Relaxed structures: Pnma TiSi(001) on Fm-3m Na2O(110)

5 cells of TiSi(001) on 6 of Na2O(110), with [100] along [1-1-2]; the film is strained by +4.3% and +2.9% in the plane and −1.5% along its normal. The learned potential PET-MAD placed the film on the substrate, for up to three pairs of terminations. DFT then relaxed up to 6 Å on each side of the interface, with the rest of the substrate held and the rest of the film rigid, and the same atoms of each slab alone.

The interface (120 Na, 60 O, 50 Si and 50 Ti atoms), relaxed in r2SCAN+rVV10:
280
Lattice="3.8615 5.461 0 -15.446 10.922 0 0 0 44.8" pbc="T T F"
Na 0.003 1.464 7.056
Na -3.86 3.99 7.059
Na 0.002 3.99 7.059
Na -7.72 6.925 7.056
Na -3.859 6.925 7.056
Na 0.003 6.925 7.056
Na -11.583 9.451 7.059
Na -7.721 9.451 7.059
Na -3.86 9.451 7.059
Na -11.582 12.386 7.056
Na -7.72 12.386 7.056
Na -11.583 14.912 7.059
O -1.929 2.729 7.211
O -9.652 8.19 7.211
O -5.79 8.19 7.211
O -1.929 8.19 7.211
O -13.514 13.651 7.211
O -9.652 13.651 7.211
O 0 -0.001 8.947
O -7.723 5.46 8.947
O -3.861 5.46 8.947
O 0 5.46 8.947
O -11.585 10.921 8.947
O -7.723 10.921 8.947
Na -5.792 4.098 9.031
Na -1.931 4.098 9.031
Na 1.931 4.098 9.031
Na -5.791 6.821 9.033
Na -1.93 6.821 9.033
Na 1.932 6.821 9.033
Na -13.515 9.559 9.031
Na -9.654 9.559 9.031
Na -5.792 9.559 9.031
Na -13.514 12.282 9.033
Na -9.653 12.282 9.033
Na -5.791 12.282 9.033
Na 0 1.367 10.942
Na -3.862 4.093 10.943
Na 0 4.093 10.943
Na -7.723 6.829 10.942
Na -3.861 6.829 10.942
Na 0 6.828 10.942
Na -11.585 9.554 10.943
Na -7.723 9.554 10.943
Na -3.862 9.554 10.943
Na -11.584 12.29 10.942
Na -7.723 12.29 10.942
Na -11.585 15.015 10.943
O -1.929 2.73 10.96
O 1.932 2.73 10.96
O -9.652 8.191 10.96
O -5.791 8.191 10.96
O -1.929 8.191 10.96
O -9.652 13.652 10.96
O 0 0 12.862
Na -1.931 1.365 12.862
Na -5.792 4.096 12.862
Na -1.931 4.096 12.862
Na 1.931 4.096 12.862
O -7.723 5.461 12.862
O -3.861 5.461 12.862
O 0 5.461 12.862
Na -9.654 6.826 12.862
Na -5.792 6.826 12.862
Na -1.931 6.826 12.862
Na -13.515 9.557 12.862
Na -9.654 9.557 12.862
Na -5.792 9.557 12.862
O -11.585 10.922 12.862
O -7.723 10.922 12.862
Na -13.515 12.287 12.862
Na -9.654 12.287 12.862
Na 0 1.365 14.793
O -1.931 2.731 14.793
O 1.931 2.731 14.793
Na -3.861 4.096 14.793
Na 0 4.096 14.793
Na -7.723 6.826 14.793
Na -3.861 6.826 14.793
Na 0 6.826 14.793
O -9.654 8.192 14.793
O -5.792 8.191 14.793
O -1.931 8.191 14.793
Na -11.585 9.557 14.793
Na -7.723 9.557 14.793
Na -3.861 9.557 14.793
Na -11.585 12.287 14.793
Na -7.723 12.287 14.793
O -9.654 13.652 14.793
Na -11.585 15.018 14.793
O 0 0 16.724
Na -1.931 1.365 16.724
Na -5.792 4.096 16.724
Na -1.931 4.096 16.724
Na 1.931 4.096 16.724
O -7.723 5.461 16.724
O -3.861 5.461 16.724
O 0 5.461 16.724
Na -9.654 6.826 16.724
Na -5.792 6.826 16.724
Na -1.931 6.826 16.724
Na -13.515 9.557 16.724
Na -9.654 9.557 16.724
Na -5.792 9.557 16.724
O -11.585 10.922 16.724
O -7.723 10.922 16.724
Na -13.515 12.287 16.724
Na -9.654 12.287 16.724
Na 0 1.365 18.654
O -1.931 2.731 18.654
O 1.931 2.731 18.654
Na -3.861 4.096 18.654
Na 0 4.096 18.654
Na -7.723 6.826 18.654
Na -3.861 6.826 18.654
Na 0 6.826 18.654
O -9.654 8.192 18.654
O -5.792 8.191 18.654
O -1.931 8.191 18.654
Na -11.585 9.557 18.654
Na -7.723 9.557 18.654
Na -3.861 9.557 18.654
Na -11.585 12.287 18.654
Na -7.723 12.287 18.654
O -9.654 13.652 18.654
Na -11.585 15.018 18.654
O 0.017 0.03 20.482
Na -5.809 4.128 20.518
Na -13.498 9.558 20.516
O -3.921 10.908 20.539
Na -5.832 12.277 20.543
Na -1.942 1.378 20.551
Na 1.973 4.123 20.574
O -3.852 5.443 20.596
Na -2.038 6.865 20.646
Na -5.798 9.507 20.567
Na -9.698 9.562 20.568
O -11.575 10.928 20.634
O -7.707 10.866 20.624
Na -13.47 12.296 20.588
Na -9.611 12.251 20.59
Na -1.894 4.156 20.673
O 0.025 5.507 20.689
Na -5.743 6.775 20.767
Na -0.048 1.487 22.313
O -1.908 8.31 22.431
Na -7.785 9.388 22.386
Na -3.899 9.484 22.401
O -9.52 13.549 22.427
O -13.432 13.708 22.411
Na -11.362 15.051 22.406
Na -3.997 4.186 22.487
Na -7.986 6.693 22.523
Na -0.008 7.021 22.455
O -9.737 8.247 22.502
Na -11.68 9.486 22.454
Na -7.635 12.211 22.622
Na -11.498 12.477 22.591
O -1.965 2.941 22.697
Na 0.229 4.126 22.671
O -5.935 8.038 22.67
Na -3.626 7.057 23.251
O -15.271 11.068 23.974
O -4.245 10.663 24.211
Na -13.594 12.425 24.314
Na -1.742 4.553 24.424
Na 2.498 4.077 24.457
Na -9.654 9.241 24.549
Na -6.061 9.447 24.461
Na -6.513 6.654 24.643
Na -9.432 12.793 24.641
Na -1.164 1.53 24.94
O -8.056 10.982 24.93
O 0.501 4.912 25.036
O -2.315 6.666 25.122
Na -2.722 9.147 25.053
O -11.557 13.296 25.086
Na -0.148 7.238 25.298
Na -5.78 11.863 25.28
Na -10.336 15.313 25.373
Ti -8.484 10.744 26.735
Ti 0.467 4.299 26.771
Ti -11.791 12.902 26.822
Ti -2.616 6.361 26.86
Si -11.206 10.362 26.878
Si -5.117 5.922 27.034
Si -8.109 8.195 26.997
Si 1.092 1.727 27.095
Si -2.055 3.773 27.071
Ti -5.612 8.389 27.294
Si 3.036 4.401 27.884
Si -9.293 13.125 27.863
Si -0.096 6.556 28.024
Si -3.139 8.737 27.974
Si -6.19 10.909 27.981
Ti -7.455 5.913 28.139
Ti -10.484 8.164 28.086
Ti -1.256 1.596 28.165
Ti -4.367 3.742 28.166
Ti -13.555 10.38 28.16
Ti -1.42 4.623 29.435
Si 1.196 5.038 29.416
Ti -4.54 6.838 29.442
Ti -7.554 8.997 29.428
Ti -10.68 11.179 29.369
Si -8.073 11.602 29.391
Si -11.144 13.789 29.386
Ti 1.702 2.473 29.453
Si -1.922 7.214 29.47
Si -4.96 9.434 29.546
Si -0.728 2.316 30.495
Si -3.817 4.494 30.491
Ti 3.618 5.173 30.495
Si -6.927 6.674 30.497
Ti 0.512 7.344 30.529
Si -10.003 8.881 30.461
Ti -2.546 9.546 30.532
Si -13.073 11.069 30.494
Ti -5.679 11.756 30.52
Ti -8.757 13.913 30.484
Ti 0.648 4.275 31.832
Ti -8.618 10.838 31.819
Ti -11.694 13.021 31.818
Si 1.13 1.673 31.907
Si -1.959 3.857 31.907
Si -5.048 6.042 31.907
Ti -2.439 6.441 31.856
Si -8.138 8.226 31.907
Ti -5.544 8.622 31.875
Si -11.227 10.411 31.907
Si 3.061 4.404 32.933
Si -0.029 6.588 32.933
Si -3.118 8.773 32.933
Si -6.207 10.957 32.933
Si -9.296 13.141 32.933
Ti -1.277 1.553 33.006
Ti -4.367 3.737 33.006
Ti -7.456 5.921 33.006
Ti -10.545 8.106 33.006
Ti -13.634 10.29 33.006
Ti 1.676 2.445 34.306
Ti -1.413 4.629 34.306
Si 1.196 5.045 34.339
Ti -4.502 6.814 34.306
Si -1.893 7.229 34.339
Ti -7.592 8.998 34.306
Si -4.983 9.413 34.339
Ti -10.681 11.182 34.306
Si -8.072 11.598 34.339
Si -11.161 13.782 34.339
Si -0.724 2.33 35.39
Si -3.813 4.514 35.39
Ti 3.619 5.196 35.405
Si -6.902 6.698 35.39
Ti 0.53 7.38 35.405
Si -9.991 8.883 35.39
Ti -2.559 9.564 35.405
Si -13.081 11.067 35.39
Ti -5.648 11.749 35.405
Ti -8.738 13.933 35.405
Ti 0.685 4.325 36.721
Ti -2.404 6.509 36.721
Ti -5.494 8.694 36.721
Ti -8.583 10.878 36.721
Ti -11.672 13.062 36.721
Si 1.138 1.686 36.907
Si -1.952 3.871 36.907
Si -5.041 6.055 36.907
Si -8.13 8.239 36.907
Si -11.219 10.424 36.907
Ti -1.405 1.37 37.714
Ti -4.494 3.554 37.714
Ti -7.583 5.739 37.714
Ti -10.672 7.923 37.714
Ti -13.761 10.108 37.714
Si 3.031 4.368 37.799
Si -0.058 6.552 37.799
Si -3.147 8.736 37.799
Si -6.236 10.921 37.799
Si -9.326 13.105 37.799

The strained slab of Pnma TiSi(001) alone (50 Si and 50 Ti atoms), relaxed in r2SCAN+rVV10:
100
Lattice="3.8615 5.461 0 -15.446 10.922 0 0 0 24" pbc="T T F"
Si 1.104 1.641 6.619
Si -1.986 3.825 6.619
Si -5.075 6.01 6.619
Si -8.164 8.194 6.619
Si -11.253 10.378 6.619
Ti 0.52 4.093 6.696
Ti -2.569 6.277 6.696
Ti -5.658 8.462 6.696
Ti -8.747 10.646 6.696
Ti -11.836 12.83 6.696
Si 3.035 4.372 7.488
Si -0.054 6.557 7.488
Si -3.143 8.741 7.488
Si -6.232 10.925 7.488
Si -9.322 13.11 7.488
Ti -1.248 1.591 7.696
Ti -4.338 3.775 7.697
Ti -7.427 5.96 7.696
Ti -10.516 8.144 7.696
Ti -13.606 10.329 7.696
Ti 1.703 2.487 9.024
Ti -1.386 4.671 9.024
Si 1.218 5.078 9.035
Ti -4.476 6.856 9.024
Si -1.872 7.262 9.035
Ti -7.565 9.04 9.024
Si -4.961 9.447 9.035
Ti -10.654 11.225 9.024
Si -8.05 11.631 9.035
Si -11.139 13.816 9.035
Si -0.728 2.326 10.065
Si -3.817 4.511 10.065
Ti 3.619 5.197 10.085
Si -6.906 6.695 10.065
Ti 0.529 7.381 10.085
Si -9.995 8.88 10.065
Ti -2.56 9.565 10.085
Si -13.085 11.064 10.065
Ti -5.649 11.75 10.085
Ti -8.738 13.934 10.085
Ti 0.653 4.279 11.424
Ti -2.436 6.464 11.424
Ti -5.526 8.648 11.424
Ti -8.615 10.833 11.424
Ti -11.704 13.017 11.424
Si 1.135 1.684 11.488
Si -1.955 3.868 11.488
Si -5.044 6.053 11.488
Si -8.133 8.237 11.488
Si -11.222 10.421 11.488
Si 3.065 4.414 12.515
Si -0.024 6.599 12.515
Si -3.113 8.783 12.515
Si -6.202 10.967 12.515
Si -9.292 13.152 12.515
Ti -1.273 1.563 12.587
Ti -4.362 3.748 12.587
Ti -7.451 5.932 12.587
Ti -10.54 8.117 12.587
Ti -13.629 10.301 12.587
Ti 1.681 2.455 13.887
Ti -1.408 4.64 13.887
Si 1.201 5.055 13.921
Ti -4.498 6.824 13.887
Si -1.889 7.239 13.921
Ti -7.587 9.009 13.887
Si -4.978 9.424 13.921
Ti -10.676 11.193 13.887
Si -8.067 11.608 13.921
Si -11.156 13.793 13.921
Si -0.719 2.34 14.972
Si -3.808 4.525 14.972
Ti 3.624 5.206 14.986
Si -6.898 6.709 14.972
Ti 0.535 7.391 14.986
Si -9.987 8.893 14.972
Ti -2.554 9.575 14.986
Si -13.076 11.078 14.972
Ti -5.644 11.759 14.986
Ti -8.733 13.944 14.986
Ti 0.69 4.335 16.303
Ti -2.4 6.52 16.303
Ti -5.489 8.704 16.303
Ti -8.578 10.889 16.303
Ti -11.667 13.073 16.303
Si 1.142 1.697 16.488
Si -1.947 3.881 16.488
Si -5.036 6.066 16.488
Si -8.125 8.25 16.488
Si -11.214 10.434 16.488
Ti -1.4 1.381 17.295
Ti -4.489 3.565 17.295
Ti -7.578 5.749 17.295
Ti -10.668 7.934 17.295
Ti -13.757 10.118 17.295
Si 3.036 4.378 17.38
Si -0.053 6.563 17.38
Si -3.143 8.747 17.38
Si -6.232 10.931 17.38
Si -9.321 13.116 17.38
